Relaxed structures from a DFT study of Fe on Si's site at the perfect screw dislocation in Si (Fd-3m)

They can include metastable forms and reference structures, such as a clean host or a free molecule. Learned potentials proposed many of the starting structures, and made any amorphous part.

The defect in the dipole's cell (FeSi575, charge -2, net moment 2.1 μB), relaxed in r2SCAN:
576
Lattice="20.3435 -18.8596 1.9249 19.8426 18.8596 -1.9245 0 0 15.3992" pbc="T T T"
Si 28.893 9.816 -0.968
Si 26.658 9.076 -0.751
Si 13.283 8.967 -0.681
Si 24.44 5.939 -0.558
Si 13.279 6.611 -0.617
Si 24.415 13.005 -0.586
Si 17.767 5.875 -0.458
Si 19.986 6.679 -0.454
Si 19.977 9.036 -0.497
Si 15.505 9.772 -0.55
Si 22.2 9.838 -0.545
Si 15.503 12.13 -0.519
Si 22.192 12.197 -0.493
Si 17.723 12.931 -0.448
Si 17.796 3.52 -0.316
Si 17.702 15.287 -0.318
Si 19.915 16.101 -0.3
Si 15.737 0.364 -0.019
Si 22.349 0.414 -0.017
Si 39.055 0.384 0.006
Si 19.848 18.453 -0.049
Si 13.57 -0.45 0.056
Si 5.592 0.442 0.081
Si 28.816 0.56 0.158
Si 24.655 -3.482 0.425
Si 13.504 -2.809 0.366
Si 5.48 2.787 0.364
Si 34.521 3.47 0.377
Si 32.303 2.647 0.489
Si 11.318 -3.699 0.646
Si 26.861 -2.635 0.584
Si 7.712 3.51 0.616
Si 11.307 -6.018 0.717
Si 7.706 5.885 0.713
Si 30.025 6.68 0.83
Si 29.133 -9.008 0.943
Si 29.123 -6.631 0.883
Si 30.026 9.035 0.91
Si 9.055 -6.686 1.034
Si 9.92 9.022 0.984
Si 27.776 6.016 1.143
Si 9.921 6.656 1.061
Si 31.351 -5.889 1.195
Si 27.768 3.705 1.197
Si 12.157 9.766 1.198
Si 25.549 9.844 1.226
Si 31.337 -3.514 1.29
Si 25.546 12.208 1.291
Si 6.765 -2.664 1.371
Si 12.203 2.681 1.359
Si 14.41 5.845 1.353
Si 16.634 6.644 1.442
Si 23.331 6.696 1.394
Si 16.628 9.001 1.391
Si 23.322 9.054 1.363
Si 18.85 9.803 1.428
Si 14.377 12.914 1.394
Si 4.547 -3.491 1.492
Si 33.573 -2.799 1.532
Si 25.576 2.841 1.474
Si 14.425 3.487 1.5
Si 21.109 5.898 1.478
Si 18.841 12.159 1.47
Si 21.06 12.964 1.456
Si 10.283 -0.549 1.608
Si 18.922 2.734 1.641
Si 21.135 3.542 1.614
Si 21.031 15.319 1.597
Si 33.45 -0.455 1.802
Si 2.195 0.416 1.904
Si 12.402 0.356 1.889
Si 18.997 0.384 1.913
Si 35.681 0.357 1.905
Si 25.665 0.535 1.914
Si 16.789 -0.43 1.962
Si 6.671 -0.34 2.029
Si 23.473 -0.344 1.969
Si 19.151 -16.123 2.179
Si 21.362 -15.305 2.203
Si 21.316 -3.518 2.235
Si 16.834 -2.782 2.196
Si 21.343 -12.949 2.337
Si 19.097 -6.69 2.348
Si 14.621 -3.585 2.296
Si 23.538 -2.697 2.305
Si 35.645 2.701 2.257
Si 4.354 3.576 2.289
Si 16.879 -12.217 2.372
Si 23.562 -12.143 2.416
Si 16.875 -9.857 2.426
Si 19.097 -9.049 2.388
Si 14.632 -5.94 2.424
Si 21.317 -5.879 2.366
Si 14.656 -13.025 2.457
Si 23.564 -9.784 2.452
Si 25.788 -6.613 2.538
Si 10.153 -2.773 2.515
Si 31.154 3.48 2.527
Si 12.416 -9.084 2.618
Si 25.784 -8.973 2.594
Si 12.418 -6.737 2.629
Si 28.758 0.545 2.6
Si 28 -5.782 2.743
Si 27.983 -3.37 2.685
Si 8.811 2.867 2.662
Si 31.153 5.843 2.68
Si 8.706 0.56 2.934
Si 28.894 9.824 2.889
Si 7.934 -5.87 3.026
Si 28.913 2.829 3.015
Si 32.502 -6.741 3.115
Si 7.944 -3.501 3.149
Si 11.057 5.851 3.053
Si 26.667 6.704 3.135
Si 26.665 9.062 3.129
Si 30.235 -2.761 3.241
Si 11.059 3.484 3.194
Si 13.282 6.636 3.237
Si 13.276 8.998 3.171
Si 24.447 5.912 3.318
Si 15.504 9.78 3.3
Si 22.197 9.83 3.303
Si 15.497 12.137 3.329
Si 24.411 12.995 3.254
Si 34.709 -3.589 3.445
Si 24.472 3.554 3.432
Si 17.759 5.867 3.389
Si 19.981 6.672 3.393
Si 19.974 9.029 3.35
Si 22.19 12.189 3.354
Si 17.718 12.939 3.402
Si 36.923 -2.787 3.546
Si 3.398 -2.72 3.474
Si 15.566 2.698 3.482
Si 17.784 3.51 3.528
Si 17.695 15.296 3.534
Si 22.255 2.759 3.559
Si 19.907 16.105 3.556
Fe 26.891 -0.457 3.685
Si 3.24 -0.379 3.819
Si 36.865 -0.432 3.775
Si 15.61 0.356 3.836
Si 22.314 0.408 3.839
Si 32.443 0.352 3.841
Si 39.074 0.381 3.829
Si 19.829 18.456 3.823
Si 13.382 -0.458 3.936
Si 20.118 -0.403 3.862
Si 5.405 0.439 3.9
Si 22.488 -16.094 4.103
Si 18.021 -15.348 4.136
Si 17.955 -3.568 4.135
Si 20.167 -2.754 4.119
Si 30.288 -0.529 4.092
Si 13.489 -2.802 4.214
Si 5.466 2.797 4.215
Si 34.506 3.481 4.241
Si 18 -12.992 4.277
Si 24.682 -12.93 4.343
Si 20.22 -12.183 4.271
Si 20.215 -9.826 4.315
Si 15.754 -6.725 4.336
Si 22.434 -6.663 4.317
Si 17.972 -5.923 4.265
Si 24.663 -3.498 4.302
Si 13.537 -12.242 4.427
Si 15.755 -9.082 4.366
Si 22.437 -9.021 4.362
Si 24.654 -5.858 4.425
Si 32.281 2.676 4.373
Si 26.906 -12.148 4.517
Si 13.537 -9.889 4.497
Si 26.908 -9.793 4.532
Si 11.257 -3.526 4.461
Si 7.653 3.683 4.502
Si 11.265 -5.902 4.554
Si 26.858 -2.648 4.598
Si 7.666 6.003 4.578
Si 29.135 -6.669 4.709
Si 30.012 6.633 4.67
Si 29.135 -9.032 4.776
Si 9.925 9.029 4.834
Si 30.014 8.999 4.752
Si 9.049 -6.672 4.894
Si 9.918 6.669 4.905
Si 31.393 -6.015 5.027
Si 27.801 5.836 5.001
Si 31.41 -3.695 5.093
Si 27.808 3.446 5.069
Si 12.158 9.776 5.075
Si 25.534 9.864 5.073
Si 25.532 12.218 5.143
Si 6.774 -2.697 5.19
Si 12.212 2.651 5.236
Si 14.408 5.833 5.199
Si 23.322 6.695 5.242
Si 16.627 8.999 5.238
Si 23.317 9.055 5.214
Si 4.553 -3.507 5.33
Si 25.606 2.63 5.303
Si 21.101 5.899 5.326
Si 16.632 6.639 5.291
Si 18.851 9.802 5.275
Si 18.845 12.16 5.316
Si 14.382 12.913 5.252
Si 21.066 12.968 5.303
Si 33.595 -2.814 5.376
Si 14.433 3.47 5.353
Si 21.042 15.325 5.442
Si 8.689 0.533 5.457
Si 18.911 2.734 5.486
Si 21.125 3.543 5.458
Si 25.684 0.223 5.573
Si 33.636 -0.455 5.666
Si 6.57 -0.374 5.733
Si 18.977 0.381 5.734
Si 16.784 -0.435 5.764
Si 23.432 -0.405 5.792
Si 2.193 0.414 5.802
Si 35.808 0.357 5.754
Si 12.3 0.325 5.881
Si 19.157 -16.128 6.022
Si 21.368 -15.317 6.049
Si 16.825 -2.786 6.035
Si 14.613 -3.594 6.141
Si 21.272 -3.548 6.084
Si 23.48 -2.744 6.147
Si 35.664 2.698 6.097
Si 4.351 3.573 6.146
Si 21.345 -12.961 6.185
Si 16.874 -12.217 6.225
Si 19.09 -9.057 6.24
Si 19.083 -6.703 6.202
Si 21.3 -5.9 6.217
Si 14.653 -13.021 6.318
Si 23.564 -12.159 6.266
Si 16.87 -9.86 6.278
Si 23.558 -9.805 6.301
Si 14.627 -5.95 6.264
Si 12.401 -9.096 6.44
Si 25.786 -9.028 6.439
Si 12.404 -6.737 6.431
Si 25.782 -6.67 6.385
Si 8.818 2.755 6.369
Si 31.112 3.471 6.417
Si 28.027 -3.581 6.496
Si 10.161 -2.881 6.507
Si 31.128 5.84 6.541
Si 28.017 -5.924 6.603
Si 30.328 -0.583 6.633
Si 28.889 9.803 6.73
Si 10.266 -0.575 6.786
Si 7.917 -5.865 6.885
Si 30.262 -2.892 6.941
Si 11.04 5.847 6.897
Si 26.658 6.696 6.926
Si 26.657 9.05 6.945
Si 32.502 -6.73 7.009
Si 7.913 -3.5 7.027
Si 28.901 2.732 7.038
Si 11.027 3.478 7.015
Si 13.283 8.965 7.017
Si 24.453 5.867 7.131
Si 13.279 6.609 7.082
Si 15.504 9.771 7.149
Si 24.414 13.006 7.113
Si 24.481 3.492 7.231
Si 17.765 5.874 7.24
Si 19.985 6.678 7.244
Si 19.975 9.035 7.202
Si 22.198 9.838 7.152
Si 15.504 12.129 7.179
Si 22.191 12.198 7.207
Si 34.712 -3.592 7.299
Si 3.417 -2.721 7.316
Si 15.581 2.706 7.34
Si 17.723 12.931 7.251
Si 36.922 -2.786 7.406
Si 22.248 2.746 7.392
Si 17.793 3.519 7.382
Si 17.704 15.287 7.381
Si 19.915 16.103 7.4
Si 32.373 0.312 7.542
Si 19.849 18.455 7.647
Si 3.368 -0.377 7.677
Si 20.069 -0.411 7.701
Si 26.632 -0.415 7.694
Si 36.867 -0.435 7.667
Si 15.735 0.363 7.677
Si 22.271 0.396 7.657
Si 39.057 0.384 7.7
Si 13.569 -0.451 7.754
Si 5.593 0.442 7.78
Si 22.482 -16.093 7.963
Si 18.032 -15.343 7.98
Si 17.935 -3.569 7.986
Si 20.144 -2.761 7.969
Si 28.749 0.512 7.962
Si 18.006 -12.989 8.124
Si 20.223 -12.183 8.117
Si 17.958 -5.925 8.116
Si 24.64 -3.519 8.123
Si 13.501 -2.811 8.065
Si 5.48 2.785 8.064
Si 34.517 3.465 8.079
Si 24.683 -12.932 8.203
Si 20.216 -9.828 8.163
Si 15.745 -9.086 8.217
Si 22.437 -9.025 8.21
Si 15.74 -6.728 8.188
Si 22.431 -6.67 8.164
Si 32.298 2.638 8.192
Si 13.517 -12.237 8.281
Si 13.517 -9.872 8.346
Si 24.654 -5.875 8.266
Si 11.316 -3.703 8.345
Si 26.868 -2.719 8.291
Si 7.713 3.507 8.317
Si 26.9 -12.137 8.417
Si 26.906 -9.788 8.414
Si 11.303 -6.023 8.416
Si 7.707 5.881 8.416
Si 30.012 6.662 8.531
Si 29.146 -9.058 8.646
Si 29.151 -6.702 8.581
Si 30.018 9.022 8.609
Si 9.052 -6.696 8.733
Si 9.926 9.006 8.696
Si 27.762 5.988 8.846
Si 9.924 6.644 8.768
Si 31.363 -5.911 8.892
Si 27.748 3.667 8.908
Si 12.161 9.758 8.901
Si 25.549 9.838 8.917
Si 31.361 -3.535 8.978
Si 23.325 9.04 9.049
Si 25.546 12.204 8.986
Si 6.765 -2.664 9.071
Si 12.203 2.683 9.061
Si 14.41 5.845 9.053
Si 16.634 6.644 9.142
Si 23.336 6.676 9.07
Si 16.626 9.001 9.091
Si 18.849 9.803 9.127
Si 14.382 12.909 9.095
Si 4.547 -3.49 9.191
Si 33.59 -2.808 9.228
Si 25.566 2.767 9.199
Si 14.426 3.487 9.201
Si 21.109 5.893 9.173
Si 18.839 12.159 9.17
Si 21.058 12.966 9.154
Si 10.285 -0.549 9.308
Si 18.92 2.731 9.338
Si 21.135 3.537 9.305
Si 21.03 15.321 9.298
Si 33.475 -0.461 9.486
Si 25.5 0.41 9.539
Si 23.332 -0.392 9.635
Si 2.196 0.417 9.603
Si 12.405 0.356 9.59
Si 18.98 0.381 9.616
Si 35.699 0.356 9.594
Si 16.776 -0.432 9.665
Si 6.671 -0.34 9.729
Si 19.151 -16.124 9.876
Si 21.362 -15.307 9.902
Si 21.275 -3.544 9.926
Si 16.826 -2.785 9.898
Si 21.341 -12.952 10.037
Si 19.083 -6.703 10.048
Si 14.615 -3.589 9.997
Si 23.487 -2.733 9.979
Si 35.652 2.7 9.954
Si 4.355 3.576 9.99
Si 16.874 -12.223 10.072
Si 23.56 -12.149 10.116
Si 16.869 -9.865 10.126
Si 19.09 -9.059 10.088
Si 14.627 -5.945 10.124
Si 21.301 -5.898 10.064
Si 14.651 -13.031 10.157
Si 23.561 -9.792 10.152
Si 25.788 -6.635 10.236
Si 10.154 -2.774 10.214
Si 31.154 3.476 10.235
Si 12.409 -9.093 10.318
Si 25.782 -8.989 10.294
Si 12.412 -6.744 10.329
Si 28.039 -3.507 10.323
Si 28.026 -5.874 10.433
Si 8.811 2.865 10.364
Si 31.15 5.842 10.381
Si 28.798 0.548 10.483
Si 8.706 0.558 10.636
Si 28.893 9.826 10.587
Si 7.934 -5.872 10.723
Si 28.906 2.857 10.748
Si 32.51 -6.751 10.817
Si 7.944 -3.503 10.848
Si 11.057 5.85 10.762
Si 26.662 6.714 10.828
Si 26.663 9.07 10.824
Si 30.258 -2.788 10.921
Si 11.06 3.483 10.898
Si 13.283 6.635 10.94
Si 13.276 8.998 10.877
Si 24.411 12.994 10.95
Si 24.441 5.923 11.005
Si 19.975 9.027 11.048
Si 15.505 9.78 11.002
Si 22.198 9.827 10.991
Si 15.497 12.136 11.034
Si 22.191 12.187 11.047
Si 34.716 -3.595 11.147
Si 24.457 3.568 11.121
Si 17.761 5.866 11.088
Si 19.983 6.67 11.09
Si 17.717 12.939 11.104
Si 36.928 -2.788 11.246
Si 3.397 -2.719 11.174
Si 15.568 2.698 11.182
Si 17.787 3.509 11.228
Si 17.694 15.295 11.237
Si 22.246 2.762 11.256
Si 19.906 16.106 11.257
Si 26.77 -0.347 11.411
Si 3.239 -0.378 11.519
Si 36.875 -0.433 11.472
Si 15.611 0.357 11.544
Si 22.289 0.413 11.544
Si 32.509 0.354 11.531
Si 39.081 0.383 11.527
Si 19.827 18.456 11.526
Si 13.384 -0.457 11.639
Si 20.1 -0.403 11.569
Si 5.404 0.439 11.6
Si 22.489 -16.093 11.802
Si 18.026 -15.347 11.834
Si 17.951 -3.569 11.837
Si 20.162 -2.755 11.821
Si 30.394 -0.56 11.792
Si 13.49 -2.802 11.917
Si 5.466 2.797 11.916
Si 34.52 3.486 11.939
Si 18.002 -12.99 11.976
Si 24.682 -12.93 12.044
Si 20.222 -12.18 11.971
Si 20.217 -9.822 12.015
Si 15.753 -6.726 12.037
Si 22.437 -6.657 12.013
Si 17.97 -5.924 11.966
Si 24.638 -3.487 11.967
Si 13.536 -12.244 12.127
Si 15.753 -9.083 12.066
Si 22.44 -9.016 12.061
Si 24.66 -5.85 12.115
Si 26.858 -2.664 12.097
Si 32.3 2.679 12.069
Si 26.906 -12.15 12.219
Si 13.535 -9.89 12.197
Si 26.908 -9.795 12.236
Si 11.258 -3.526 12.162
Si 7.653 3.684 12.203
Si 11.265 -5.901 12.253
Si 7.666 6.004 12.28
Si 29.143 -6.682 12.424
Si 30.022 6.654 12.371
Si 29.137 -9.042 12.487
Si 9.922 9.038 12.547
Si 30.02 9.016 12.452
Si 9.049 -6.671 12.592
Si 9.917 6.675 12.612
Si 31.399 -6.023 12.728
Si 27.803 5.893 12.704
Si 31.412 -3.704 12.798
Si 27.809 3.523 12.781
Si 12.156 9.78 12.779
Si 25.533 9.871 12.769
Si 25.532 12.223 12.841
Si 6.774 -2.697 12.889
Si 12.214 2.65 12.938
Si 14.41 5.833 12.901
Si 23.317 6.713 12.932
Si 16.629 8.998 12.939
Si 23.314 9.067 12.906
Si 4.553 -3.507 13.027
Si 25.581 2.789 13.045
Si 21.102 5.902 13.026
Si 16.635 6.639 12.991
Si 18.853 9.802 12.975
Si 18.846 12.16 13.016
Si 14.379 12.914 12.956
Si 21.068 12.964 13
Si 33.599 -2.816 13.075
Si 14.435 3.471 13.054
Si 21.043 15.323 13.141
Si 8.688 0.532 13.157
Si 18.914 2.735 13.188
Si 21.126 3.545 13.162
Si 25.689 0.449 13.346
Si 33.668 -0.456 13.372
Si 6.569 -0.374 13.433
Si 16.794 -0.432 13.474
Si 23.469 -0.367 13.471
Si 2.191 0.415 13.503
Si 18.99 0.384 13.453
Si 35.832 0.36 13.456
Si 12.3 0.325 13.584
Si 19.161 -16.126 13.722
Si 21.372 -15.313 13.749
Si 16.832 -2.782 13.741
Si 14.619 -3.59 13.843
Si 21.294 -3.524 13.78
Si 23.51 -2.709 13.838
Si 35.673 2.7 13.797
Si 4.351 3.577 13.846
Si 21.348 -12.956 13.885
Si 16.881 -12.211 13.925
Si 19.097 -9.047 13.94
Si 19.094 -6.69 13.901
Si 21.314 -5.881 13.915
Si 14.66 -13.015 14.017
Si 23.567 -12.151 13.966
Si 16.876 -9.853 13.978
Si 23.563 -9.794 14.001
Si 14.632 -5.945 13.965
Si 12.407 -9.086 14.14
Si 25.79 -9.01 14.137
Si 12.408 -6.729 14.131
Si 25.786 -6.646 14.08
Si 8.818 2.754 14.069
Si 31.135 3.494 14.105
Si 27.998 -3.48 14.155
Si 10.162 -2.881 14.206
Si 31.142 5.859 14.238
Si 28.006 -5.85 14.275
Si 30.382 -0.579 14.286
Si 10.266 -0.575 14.486
Si 7.918 -5.863 14.583
Si 30.255 -2.876 14.634
Si 11.04 5.847 14.598
Si 26.658 6.73 14.634
Si 32.497 -6.725 14.718
Si 7.913 -3.499 14.726
Si 28.923 2.786 14.712
Si 11.027 3.478 14.715
Si 34.704 -3.591 15.006
Si 3.417 -2.722 15.015
Si 15.584 2.707 15.04
Si 24.454 3.594 14.957
Si 36.916 -2.785 15.109
Si 22.254 2.764 15.102
Si 32.396 0.321 15.236
Si 3.367 -0.378 15.377
Si 20.125 -0.396 15.41
Si 36.863 -0.435 15.378
Si 26.669 -0.314 15.397
Si 22.483 -16.091 15.664
Si 18.038 -15.339 15.68
Si 17.958 -3.557 15.687
Si 20.175 -2.746 15.675
Si 18.011 -12.984 15.824
Si 20.228 -12.175 15.817
Si 17.971 -5.914 15.816
Si 24.685 -12.927 15.903
Si 20.223 -9.819 15.863
Si 15.753 -9.076 15.917
Si 22.443 -9.011 15.91
Si 15.75 -6.718 15.888
Si 22.443 -6.652 15.864
Si 13.529 -12.223 15.979
Si 13.526 -9.86 16.044
Si 24.664 -5.844 15.963
Si 26.901 -12.126 16.116
Si 26.905 -9.773 16.112
